Relaxed structures from a DFT study of H on N's site at the perfect basal screw dislocation in GaN (P63mc)

They can include metastable forms and reference structures, such as a clean host or a free molecule. Learned potentials proposed many of the starting structures, and made any amorphous part.

The defect in the perfect supercell (Ga288HN287, charge -2), relaxed in r2SCAN:
576
Lattice="16.5425 -15.5511 0 16.5425 15.5511 0 0 0 12.7345" pbc="T T T"
N 20.22 -10.995 -0.001
N 23.894 -8.418 -0.001
Ga 9.188 -7.779 0.001
N 9.187 -5.825 0.004
N 14.702 -5.821 -0.001
N 25.736 -5.826 0
Ga 7.349 -5.187 0.008
Ga 12.864 -5.185 0.001
N 7.343 -3.234 0.012
N 12.863 -3.232 0.003
N 18.381 -3.234 -0.001
Ga 3.644 -2.565 0.029
Ga 9.181 -2.595 0.007
Ga 14.702 -2.596 0.001
N 9.173 -0.642 0.007
N 14.7 -0.643 0.002
Ga 7.332 -0.004 0.01
Ga 12.861 -0.005 0.004
Ga 18.38 -0.007 0
N 7.344 1.95 0.005
N 12.862 1.948 0.003
N 18.38 1.945 0.002
Ga 9.182 2.587 0.004
Ga 14.701 2.584 0.003
Ga 20.218 2.581 0
N 9.186 4.541 0.003
N 14.701 4.538 0.003
N 20.218 4.534 0.002
Ga 7.348 5.179 0.001
Ga 12.863 5.178 0.003
Ga 18.38 5.171 0.004
Ga 23.895 5.177 0
N 12.865 7.131 0.002
N 18.381 7.125 0.007
N 23.894 7.131 0.003
Ga 9.19 7.771 0
Ga 14.704 7.766 0.003
Ga 20.22 7.761 0.008
N 14.708 9.721 0.005
N 20.217 9.716 0.014
Ga 18.382 10.342 0.012
Ga 12.87 10.366 0
N 18.363 12.313 0.033
N 3.529 -0.614 0.052
Ga 1.582 0.074 0.061
Ga 32.338 0.071 1.394
N 15.598 -13.523 1.565
Ga 17.447 -12.944 1.566
N 11.947 -11.005 1.585
N 17.462 -10.991 1.592
Ga 15.619 -10.367 1.583
Ga 21.134 -10.369 1.592
N 10.107 -8.417 1.592
N 15.621 -8.412 1.586
N 21.137 -8.416 1.592
Ga 11.944 -7.775 1.59
Ga 17.46 -7.777 1.587
Ga 22.975 -7.779 1.591
N 6.433 -5.83 1.599
N 11.944 -5.823 1.593
N 17.461 -5.824 1.59
N 22.978 -5.826 1.59
Ga 10.106 -5.187 1.595
Ga 15.622 -5.186 1.591
Ga 21.139 -5.187 1.59
Ga 26.657 -5.186 1.59
N 4.583 -3.24 1.606
N 10.104 -3.234 1.597
N 15.622 -3.233 1.593
N 21.14 -3.234 1.59
N 26.663 -3.233 1.586
Ga 6.421 -2.596 1.603
Ga 11.942 -2.596 1.595
Ga 17.461 -2.597 1.591
Ga 22.98 -2.597 1.589
Ga 28.502 -2.59 1.583
N 6.403 -0.643 1.597
N 11.939 -0.643 1.595
N 17.459 -0.644 1.592
N 22.979 -0.644 1.588
N 28.501 -0.638 1.575
Ga 4.555 -0.004 1.591
Ga 10.1 -0.004 1.596
Ga 15.62 -0.007 1.594
Ga 21.14 -0.008 1.59
Ga 26.662 -0.003 1.584
N 4.584 1.949 1.589
N 10.103 1.948 1.595
N 15.62 1.946 1.594
N 21.139 1.945 1.592
N 26.655 1.951 1.584
Ga 6.424 2.587 1.595
Ga 11.942 2.586 1.595
Ga 17.459 2.582 1.594
Ga 22.978 2.582 1.589
Ga 28.492 2.592 1.579
N 6.429 4.54 1.594
N 11.944 4.539 1.595
N 17.46 4.535 1.596
N 22.978 4.535 1.592
Ga 10.106 5.179 1.594
Ga 15.621 5.172 1.596
Ga 21.14 5.167 1.593
Ga 26.651 5.18 1.588
N 10.11 7.133 1.592
N 15.622 7.126 1.596
N 21.142 7.118 1.594
Ga 11.948 7.773 1.594
Ga 17.462 7.752 1.6
Ga 22.977 7.767 1.596
N 11.953 9.727 1.594
N 17.469 9.71 1.614
Ga 15.625 10.342 1.598
Ga 21.137 10.355 1.604
N 15.653 12.315 1.588
Ga 17.522 12.751 1.704
H 17.85 14.279 2.25
N 31.357 -0.613 3.072
Ga 29.477 0 3.132
N 18.367 -13.653 3.157
Ga 14.702 -12.95 3.165
N 14.701 -10.994 3.179
N 20.211 -11.019 3.183
Ga 12.864 -10.365 3.177
Ga 18.379 -10.362 3.179
N 12.864 -8.412 3.181
N 18.381 -8.412 3.181
N 23.895 -8.418 3.183
Ga 9.19 -7.781 3.185
Ga 14.703 -7.777 3.18
Ga 20.219 -7.776 3.182
N 9.189 -5.827 3.188
N 14.703 -5.824 3.183
N 20.219 -5.824 3.182
N 25.737 -5.825 3.182
Ga 7.351 -5.191 3.192
Ga 12.864 -5.186 3.185
Ga 18.38 -5.186 3.182
Ga 23.898 -5.188 3.182
N 7.347 -3.237 3.192
N 12.863 -3.233 3.186
N 18.381 -3.234 3.183
N 23.901 -3.234 3.18
N 29.438 -3.222 3.171
Ga 3.693 -2.633 3.221
Ga 9.185 -2.596 3.189
Ga 14.701 -2.596 3.185
Ga 20.22 -2.597 3.182
Ga 25.741 -2.595 3.177
N 3.711 -0.67 3.22
N 9.179 -0.643 3.187
N 14.699 -0.643 3.185
N 20.219 -0.644 3.182
N 25.741 -0.643 3.173
Ga 7.339 -0.006 3.186
Ga 12.86 -0.006 3.187
Ga 18.38 -0.008 3.184
Ga 23.902 -0.007 3.179
N 7.345 1.947 3.186
N 12.861 1.947 3.187
N 18.38 1.945 3.186
N 23.898 1.946 3.18
N 29.415 1.952 3.168
Ga 3.671 2.579 3.178
Ga 9.184 2.586 3.187
Ga 14.7 2.582 3.186
Ga 20.219 2.581 3.184
Ga 25.736 2.586 3.176
N 9.187 4.54 3.186
N 14.7 4.535 3.186
N 20.22 4.534 3.187
N 25.734 4.539 3.18
Ga 7.35 5.18 3.184
Ga 12.863 5.176 3.186
Ga 18.38 5.168 3.189
Ga 23.896 5.175 3.184
N 12.865 7.13 3.185
N 18.383 7.122 3.196
N 23.895 7.128 3.187
Ga 20.234 7.738 3.193
Ga 9.191 7.772 3.184
Ga 14.704 7.762 3.189
N 14.709 9.717 3.189
N 20.251 9.682 3.201
Ga 18.407 10.259 3.239
Ga 12.876 10.372 3.182
Ga 14.737 12.986 3.165
Ga 1.904 -0.041 3.292
N 18.439 12.174 3.292
N 28.528 -0.637 4.732
Ga 32.179 -0.003 4.728
N 15.623 -13.601 4.756
Ga 17.456 -12.971 4.762
N 11.947 -11.01 4.767
N 17.463 -11.018 4.765
Ga 15.623 -10.368 4.767
Ga 21.134 -10.374 4.773
N 10.109 -8.419 4.776
N 15.625 -8.415 4.772
N 21.137 -8.42 4.772
Ga 11.946 -7.777 4.774
Ga 17.461 -7.774 4.772
Ga 22.976 -7.78 4.774
N 6.442 -5.835 4.788
N 11.945 -5.824 4.777
N 17.461 -5.823 4.774
N 22.977 -5.827 4.773
Ga 10.107 -5.188 4.78
Ga 15.622 -5.186 4.774
Ga 21.14 -5.187 4.774
Ga 26.658 -5.185 4.772
N 4.613 -3.252 4.809
N 10.104 -3.234 4.782
N 15.621 -3.233 4.776
N 21.141 -3.234 4.773
N 26.667 -3.231 4.766
Ga 6.442 -2.602 4.794
Ga 11.943 -2.596 4.779
Ga 17.46 -2.596 4.775
Ga 22.98 -2.597 4.771
Ga 28.508 -2.59 4.76
N 0.927 -0.669 4.813
N 6.444 -0.648 4.792
N 11.94 -0.643 4.779
N 17.459 -0.644 4.776
N 22.979 -0.644 4.769
Ga 4.618 -0.008 4.808
Ga 10.101 -0.005 4.78
Ga 15.619 -0.007 4.778
Ga 21.14 -0.008 4.773
Ga 26.677 -0.006 4.754
N 4.59 1.944 4.776
N 10.103 1.948 4.779
N 15.62 1.946 4.778
N 21.139 1.945 4.775
N 26.657 1.947 4.766
Ga 6.43 2.588 4.779
Ga 11.942 2.585 4.779
Ga 17.459 2.581 4.778
Ga 22.979 2.582 4.772
Ga 28.494 2.585 4.76
N 6.43 4.54 4.776
N 11.944 4.539 4.778
N 17.459 4.534 4.782
N 22.979 4.534 4.776
Ga 10.107 5.179 4.777
Ga 15.618 5.167 4.78
Ga 21.141 5.165 4.782
Ga 26.652 5.178 4.772
N 10.11 7.133 4.775
N 15.616 7.118 4.781
N 21.144 7.116 4.79
Ga 17.456 7.738 4.797
Ga 11.948 7.773 4.776
Ga 22.98 7.763 4.783
N 11.954 9.728 4.771
N 17.453 9.682 4.816
Ga 21.148 10.346 4.796
Ga 15.626 10.355 4.78
N 15.633 12.311 4.767
Ga 17.477 12.918 4.81
Ga 14.705 -12.962 6.349
N 25.746 -0.642 6.347
N 31.256 -0.642 6.326
Ga 29.418 -0.003 6.342
N 18.38 -13.605 6.355
N 14.704 -11.008 6.357
N 20.217 -11.011 6.366
Ga 12.866 -10.371 6.358
Ga 18.379 -10.372 6.359
N 12.865 -8.417 6.364
N 18.38 -8.418 6.361
N 23.895 -8.418 6.366
Ga 9.191 -7.781 6.369
Ga 14.703 -7.777 6.362
Ga 20.218 -7.779 6.364
N 9.192 -5.828 6.373
N 14.702 -5.824 6.366
N 20.219 -5.826 6.365
N 25.737 -5.825 6.363
Ga 7.355 -5.191 6.38
Ga 12.864 -5.186 6.369
Ga 18.381 -5.186 6.365
Ga 23.898 -5.188 6.364
N 7.355 -3.238 6.386
N 12.862 -3.233 6.371
N 18.381 -3.233 6.366
N 23.902 -3.234 6.361
N 29.416 -3.234 6.358
Ga 3.681 -2.606 6.391
Ga 9.191 -2.597 6.378
Ga 14.701 -2.596 6.369
Ga 20.22 -2.597 6.365
Ga 25.742 -2.596 6.357
N 3.681 -0.65 6.387
N 9.189 -0.644 6.377
N 14.698 -0.643 6.37
N 20.219 -0.644 6.365
Ga 1.846 -0.007 6.394
Ga 7.355 -0.004 6.384
Ga 12.858 -0.006 6.372
Ga 18.38 -0.008 6.368
Ga 23.904 -0.007 6.358
N 7.347 1.949 6.372
N 12.86 1.947 6.371
N 18.379 1.945 6.37
N 23.898 1.946 6.363
N 29.411 1.95 6.353
Ga 3.674 2.588 6.369
Ga 9.186 2.587 6.372
Ga 14.699 2.582 6.371
Ga 20.219 2.579 6.369
Ga 25.736 2.585 6.358
N 9.187 4.541 6.369
N 14.7 4.535 6.373
N 20.22 4.531 6.373
N 25.734 4.539 6.363
Ga 7.35 5.18 6.369
Ga 12.863 5.177 6.37
Ga 18.381 5.165 6.376
Ga 23.896 5.175 6.368
N 12.864 7.131 6.369
N 18.384 7.116 6.384
N 23.897 7.128 6.374
Ga 9.191 7.772 6.366
Ga 14.702 7.767 6.372
Ga 20.22 7.758 6.378
N 14.704 9.721 6.371
N 20.221 9.712 6.383
Ga 18.383 10.346 6.391
Ga 12.868 10.364 6.366
N 18.388 12.3 6.404
Ga 14.711 12.955 6.357
N 15.621 -13.6 7.94
Ga 17.457 -12.958 7.946
N 11.946 -11.008 7.95
N 17.459 -11.005 7.949
Ga 15.621 -10.367 7.948
Ga 28.493 -2.595 7.949
N 28.49 -0.642 7.932
Ga 26.653 -0.004 7.944
Ga 32.163 -0.004 7.928
Ga 28.488 2.589 7.944
Ga 21.136 -10.37 7.958
N 10.108 -8.418 7.961
N 15.622 -8.414 7.954
N 21.137 -8.417 7.956
Ga 11.946 -7.778 7.956
Ga 17.46 -7.776 7.953
Ga 22.976 -7.779 7.958
N 6.433 -5.829 7.97
N 11.945 -5.825 7.961
N 17.461 -5.823 7.956
N 22.978 -5.826 7.956
Ga 10.107 -5.187 7.966
Ga 15.622 -5.185 7.957
Ga 21.14 -5.187 7.956
Ga 26.654 -5.187 7.957
N 4.594 -3.239 7.985
N 10.105 -3.234 7.971
N 15.622 -3.232 7.96
N 21.141 -3.234 7.956
N 26.655 -3.235 7.952
Ga 6.431 -2.597 7.975
Ga 11.943 -2.595 7.965
Ga 17.461 -2.596 7.958
Ga 22.981 -2.597 7.954
N 0.914 -0.646 7.958
N 6.429 -0.644 7.973
N 11.939 -0.642 7.966
N 17.459 -0.644 7.96
N 22.98 -0.644 7.95
Ga 4.593 -0.004 7.982
Ga 10.1 -0.004 7.972
Ga 15.62 -0.007 7.962
Ga 21.141 -0.008 7.956
N 4.59 1.949 7.962
N 10.102 1.948 7.965
N 15.62 1.946 7.962
N 21.139 1.944 7.959
N 26.651 1.949 7.95
Ga 6.428 2.588 7.965
Ga 11.942 2.586 7.963
Ga 17.459 2.581 7.963
Ga 22.977 2.584 7.955
N 6.431 4.541 7.96
N 11.943 4.539 7.962
N 17.459 4.534 7.966
N 22.976 4.537 7.959
Ga 10.106 5.179 7.962
Ga 15.621 5.174 7.963
Ga 21.138 5.173 7.964
Ga 26.651 5.179 7.955
N 10.108 7.132 7.959
N 15.622 7.127 7.964
N 21.139 7.127 7.97
Ga 11.946 7.771 7.96
Ga 17.46 7.763 7.971
Ga 22.976 7.768 7.965
N 11.949 9.724 7.958
N 17.46 9.716 7.98
Ga 15.623 10.36 7.963
Ga 21.137 10.358 7.976
N 15.624 12.313 7.954
Ga 17.461 12.952 7.982
N 18.374 -13.593 9.535
Ga 14.697 -12.957 9.53
N 14.7 -11.003 9.537
N 20.215 -11.005 9.55
Ga 12.863 -10.367 9.541
Ga 18.379 -10.361 9.54
N 12.864 -8.414 9.547
N 18.381 -8.409 9.544
Ga 14.701 -7.772 9.544
Ga 20.219 -7.775 9.547
N 14.702 -5.821 9.549
N 20.22 -5.823 9.548
N 25.735 -5.826 9.549
Ga 18.381 -5.186 9.548
Ga 23.897 -5.187 9.549
N 18.381 -3.233 9.549
N 23.898 -3.235 9.547
N 29.408 -3.235 9.544
Ga 20.221 -2.597 9.548
Ga 25.737 -2.596 9.545
N 20.22 -0.645 9.549
N 25.733 -0.643 9.537
N 31.229 -0.644 9.505
Ga 1.828 0.004 9.549
Ga 23.895 -0.006 9.544
Ga 29.398 -0.002 9.528
N 23.894 1.947 9.547
N 29.403 1.952 9.535
Ga 25.731 2.588 9.542
N 25.731 4.541 9.546
Ga 14.702 12.955 9.543
N 23.894 -8.418 9.55
Ga 9.188 -7.779 9.552
N 9.186 -5.825 9.556
Ga 7.348 -5.186 9.563
Ga 12.864 -5.185 9.552
N 7.342 -3.232 9.571
N 12.863 -3.232 9.555
Ga 3.667 -2.593 9.572
Ga 9.181 -2.595 9.562
Ga 14.702 -2.596 9.553
N 3.662 -0.641 9.566
N 9.171 -0.641 9.564
N 14.7 -0.643 9.554
Ga 7.327 -0.005 9.575
Ga 12.861 -0.005 9.556
Ga 18.381 -0.008 9.551
N 7.343 1.948 9.558
N 12.862 1.948 9.555
N 18.38 1.945 9.553
Ga 3.669 2.592 9.553
Ga 9.182 2.586 9.557
Ga 14.7 2.585 9.554
Ga 20.219 2.582 9.551
N 9.186 4.54 9.553
N 14.701 4.538 9.555
N 20.218 4.536 9.555
Ga 7.349 5.179 9.553
Ga 12.863 5.178 9.554
Ga 18.38 5.173 9.556
Ga 23.894 5.178 9.551
N 12.865 7.131 9.553
N 18.381 7.127 9.561
N 23.893 7.132 9.557
Ga 9.19 7.771 9.551
Ga 14.703 7.769 9.555
Ga 20.218 7.768 9.56
N 14.704 9.722 9.555
N 20.217 9.723 9.568
Ga 12.866 10.363 9.55
Ga 18.379 10.361 9.567
N 18.375 12.313 9.578
N 15.613 -13.592 11.119
Ga 17.448 -12.934 11.115
N 11.944 -11.005 11.133
N 17.452 -10.984 11.127
Ga 15.616 -10.353 11.127
Ga 21.136 -10.365 11.141
N 10.107 -8.416 11.143
N 15.62 -8.403 11.135
N 21.137 -8.412 11.139
Ga 11.944 -7.775 11.139
Ga 17.461 -7.774 11.137
Ga 22.976 -7.778 11.142
N 11.944 -5.823 11.143
N 17.461 -5.822 11.14
N 22.978 -5.825 11.141
Ga 10.106 -5.186 11.147
Ga 15.622 -5.185 11.141
Ga 21.139 -5.187 11.141
Ga 26.654 -5.187 11.141
N 15.622 -3.233 11.143
N 21.14 -3.234 11.141
N 26.657 -3.234 11.138
Ga 11.942 -2.595 11.147
Ga 17.461 -2.597 11.142
Ga 22.98 -2.597 11.139
Ga 28.495 -2.593 11.138
N 0.886 -0.64 11.095
N 11.938 -0.642 11.148
N 17.46 -0.644 11.143
N 22.979 -0.644 11.138
N 28.48 -0.641 11.12
Ga 15.621 -0.006 11.145
Ga 21.14 -0.007 11.141
Ga 26.647 -0.003 11.13
Ga 32.14 -0.001 11.092
N 10.103 1.949 11.148
N 15.621 1.947 11.145
N 21.138 1.945 11.142
N 4.583 1.951 11.146
N 26.647 1.951 11.133
Ga 6.421 2.585 11.148
Ga 11.942 2.587 11.146
Ga 17.46 2.583 11.145
Ga 22.976 2.585 11.14
Ga 28.483 2.593 11.127
N 6.429 4.54 11.144
N 11.944 4.54 11.146
N 17.459 4.536 11.147
N 22.976 4.538 11.143
Ga 10.106 5.179 11.145
Ga 15.621 5.175 11.146
Ga 21.138 5.174 11.145
Ga 26.649 5.182 11.138
N 10.108 7.132 11.143
N 15.622 7.129 11.146
N 21.137 7.128 11.15
Ga 11.947 7.771 11.144
Ga 22.973 7.772 11.148
N 11.95 9.724 11.144
Ga 15.623 10.364 11.146
N 15.62 12.313 11.137
N 6.426 -5.825 11.153
N 4.573 -3.224 11.175
N 10.103 -3.233 11.151
Ga 6.414 -2.59 11.162
N 6.383 -0.637 11.168
Ga 4.522 0 11.19
Ga 10.099 -0.004 11.151
Ga 17.46 7.764 11.151
N 17.46 9.719 11.158
Ga 21.131 10.37 11.16
Ga 17.449 12.97 11.161
N 18.374 -13.522 12.701
Ga 14.689 -12.935 12.704
N 14.698 -10.984 12.716
Ga 12.86 -10.361 12.725
Ga 18.378 -10.367 12.727
N 12.862 -8.409 12.731
N 18.379 -8.412 12.729
Ga 14.701 -7.774 12.73
Ga 20.218 -7.778 12.733
N 20.22 -5.824 12.733
Ga 18.381 -5.187 12.733
Ga 23.898 -5.187 12.733
N 23.9 -3.234 12.731
N 29.422 -3.234 12.73
Ga 20.22 -2.597 12.733
Ga 25.739 -2.595 12.73
N 20.219 -0.644 12.733
N 25.737 -0.642 12.728
N 31.215 -0.639 12.672
Ga 23.898 -0.006 12.73
Ga 29.402 0.004 12.711
N 23.896 1.947 12.731
N 29.401 1.959 12.715
Ga 3.666 2.601 12.73
Ga 25.733 2.588 12.728
N 25.733 4.541 12.731
Ga 14.717 12.971 12.727
